Relaxed structures: ZrRhAl5

The amount of Zn in ZrRhAl5 was varied, by putting it in place of one Al atom (12-fold site) in cells of 56, 28 and 14 atoms. In each cell the atoms and the lattice relaxed.

ZrRhAl5 (P4/mmm), relaxed in WC (Quantum ESPRESSO):
{"group": "P4/mmm", "cell": {"a": 4.168, "c": 6.737}, "sites": [["Al", "1c", 0.5, 0.5, 0], ["Al", "4i", 0, 0.5, 0.2969], ["Rh", "1b", 0, 0, 0.5], ["Zr", "1a", 0, 0, 0]]}

Zn substituting for Al (12-fold site) in ZrRhAl5 (P4/mmm), 2.5% Zn, relaxed in r2SCAN (our DFT code):
{"group": "I4/mmm", "cell": {"a": 11.809, "c": 13.499}, "sites": [["Al", "2b", 0, 0, 0.5], ["Al", "4c", 0, 0.5, 0], ["Al", "8h", 0.2497, 0.2497, 0], ["Al", "16m", 0.1239, 0.1239, 0.1476], ["Al", "16m", 0.125, 0.125, 0.3507], ["Al", "32o", 0.1252, 0.3748, 0.3509], ["Rh", "16n", 0, 0.2498, 0.2498], ["Zn", "2a", 0, 0, 0], ["Zr", "8i", 0, 0.2517, 0], ["Zr", "8j", 0, 0.2503, 0.5]]}

Zn substituting for Al (12-fold site) in ZrRhAl5 (P4/mmm), 2.5% Zn, relaxed in PBEsol (our DFT code):
{"group": "I4/mmm", "cell": {"a": 11.766, "c": 13.466}, "sites": [["Al", "2b", 0, 0, 0.5], ["Al", "4c", 0, 0.5, 0], ["Al", "8h", 0.2497, 0.2497, 0], ["Al", "16m", 0.1237, 0.1237, 0.1471], ["Al", "16m", 0.125, 0.125, 0.3511], ["Al", "32o", 0.1252, 0.3747, 0.3513], ["Rh", "16n", 0, 0.2497, 0.2498], ["Zn", "2a", 0, 0, 0], ["Zr", "8i", 0, 0.2518, 0], ["Zr", "8j", 0, 0.2502, 0.5]]}

Zn substituting for Al (12-fold site) in ZrRhAl5 (P4/mmm), 2.5% Zn, relaxed in r2SCAN+SOC (our DFT code):
{"group": "I4/mmm", "cell": {"a": 11.808, "c": 13.501}, "sites": [["Al", "2b", 0, 0, 0.5], ["Al", "4c", 0, 0.5, 0], ["Al", "8h", 0.2497, 0.2497, 0], ["Al", "16m", 0.1239, 0.1239, 0.1477], ["Al", "16m", 0.125, 0.125, 0.3507], ["Al", "32o", 0.1252, 0.3748, 0.3509], ["Rh", "16n", 0, 0.2498, 0.2498], ["Zn", "2a", 0, 0, 0], ["Zr", "8i", 0, 0.2517, 0], ["Zr", "8j", 0, 0.2502, 0.5]]}

Zn substituting for Al (12-fold site) in ZrRhAl5 (P4/mmm), 2.5% Zn, relaxed in HSE06 (our DFT code):
{"group": "I4/mmm", "cell": {"a": 11.789, "c": 13.499}, "sites": [["Al", "2b", 0, 0, 0.5], ["Al", "4c", 0, 0.5, 0], ["Al", "8h", 0.2498, 0.2498, 0], ["Al", "16m", 0.124, 0.124, 0.1481], ["Al", "16m", 0.125, 0.125, 0.3504], ["Al", "32o", 0.1252, 0.3748, 0.3506], ["Rh", "16n", 0, 0.2498, 0.2499], ["Zn", "2a", 0, 0, 0], ["Zr", "8i", 0, 0.2521, 0], ["Zr", "8j", 0, 0.2503, 0.5]]}

Zn substituting for Al (12-fold site) in ZrRhAl5 (P4/mmm), 5% Zn, relaxed in r2SCAN (our DFT code):
{"group": "I4/mmm", "cell": {"a": 8.346, "c": 13.487}, "sites": [["Al", "2a", 0, 0, 0], ["Al", "4c", 0, 0.5, 0], ["Al", "16n", 0, 0.2478, 0.3522], ["Al", "16n", 0, 0.2511, 0.1494], ["Rh", "8f", 0.25, 0.25, 0.25], ["Zn", "2b", 0, 0, 0.5], ["Zr", "8h", 0.2483, 0.2483, 0]]}

Zn substituting for Al (12-fold site) in ZrRhAl5 (P4/mmm), 5% Zn, relaxed in PBEsol (our DFT code):
{"group": "I4/mmm", "cell": {"a": 8.314, "c": 13.454}, "sites": [["Al", "2b", 0, 0, 0.5], ["Al", "4c", 0, 0.5, 0], ["Al", "16n", 0, 0.2473, 0.1473], ["Al", "16n", 0, 0.2511, 0.3509], ["Rh", "8f", 0.25, 0.25, 0.25], ["Zn", "2a", 0, 0, 0], ["Zr", "8h", 0.2483, 0.2483, 0.5]]}

Zn substituting for Al (12-fold site) in ZrRhAl5 (P4/mmm), 5% Zn, relaxed in r2SCAN+SOC (our DFT code):
{"group": "I4/mmm", "cell": {"a": 8.344, "c": 13.491}, "sites": [["Al", "2a", 0, 0, 0], ["Al", "4c", 0, 0.5, 0], ["Al", "16n", 0, 0.2479, 0.3522], ["Al", "16n", 0, 0.251, 0.1494], ["Rh", "8f", 0.25, 0.25, 0.25], ["Zn", "2b", 0, 0, 0.5], ["Zr", "8h", 0.2483, 0.2483, 0]]}

Zn substituting for Al (12-fold site) in ZrRhAl5 (P4/mmm), 5% Zn, relaxed in HSE06 (our DFT code):
{"group": "I4/mmm", "cell": {"a": 8.332, "c": 13.491}, "sites": [["Al", "2a", 0, 0, 0], ["Al", "4c", 0, 0.5, 0], ["Al", "16n", 0, 0.2481, 0.3519], ["Al", "16n", 0, 0.251, 0.1497], ["Rh", "8f", 0.25, 0.25, 0.25], ["Zn", "2b", 0, 0, 0.5], ["Zr", "8h", 0.2481, 0.2481, 0]]}

Zn substituting for Al (12-fold site) in ZrRhAl5 (P4/mmm), 10% Zn, relaxed in r2SCAN (our DFT code):
{"group": "I4/mmm", "cell": {"a": 5.897, "c": 13.466}, "sites": [["Al", "2b", 0, 0, 0.5], ["Al", "16m", 0.2484, 0.2484, 0.1482], ["Rh", "4d", 0, 0.5, 0.25], ["Zn", "2a", 0, 0, 0], ["Zr", "4c", 0, 0.5, 0]]}

Zn substituting for Al (12-fold site) in ZrRhAl5 (P4/mmm), 10% Zn, relaxed in PBEsol (our DFT code):
{"group": "I4/mmm", "cell": {"a": 5.873, "c": 13.434}, "sites": [["Al", "2b", 0, 0, 0.5], ["Al", "16m", 0.2481, 0.2481, 0.1478], ["Rh", "4d", 0, 0.5, 0.25], ["Zn", "2a", 0, 0, 0], ["Zr", "4c", 0, 0.5, 0]]}

Zn substituting for Al (12-fold site) in ZrRhAl5 (P4/mmm), 10% Zn, relaxed in WC (Quantum ESPRESSO):
{"group": "I4/mmm", "cell": {"a": 5.878, "c": 13.441}, "sites": [["Al", "2b", 0, 0, 0.5], ["Al", "16m", 0.248, 0.248, 0.1479], ["Rh", "4d", 0, 0.5, 0.25], ["Zn", "2a", 0, 0, 0], ["Zr", "4c", 0, 0.5, 0]]}

Zn substituting for Al (12-fold site) in ZrRhAl5 (P4/mmm), 10% Zn, relaxed in r2SCAN+SOC (our DFT code):
{"group": "I4/mmm", "cell": {"a": 5.897, "c": 13.465}, "sites": [["Al", "2b", 0, 0, 0.5], ["Al", "16m", 0.2485, 0.2485, 0.1483], ["Rh", "4d", 0, 0.5, 0.25], ["Zn", "2a", 0, 0, 0], ["Zr", "4c", 0, 0.5, 0]]}

Zn substituting for Al (12-fold site) in ZrRhAl5 (P4/mmm), 10% Zn, relaxed in HSE06 (our DFT code):
{"group": "I4/mmm", "cell": {"a": 5.891, "c": 13.469}, "sites": [["Al", "2b", 0, 0, 0.5], ["Al", "16m", 0.2486, 0.2486, 0.1487], ["Rh", "4d", 0, 0.5, 0.25], ["Zn", "2a", 0, 0, 0], ["Zr", "4c", 0, 0.5, 0]]}
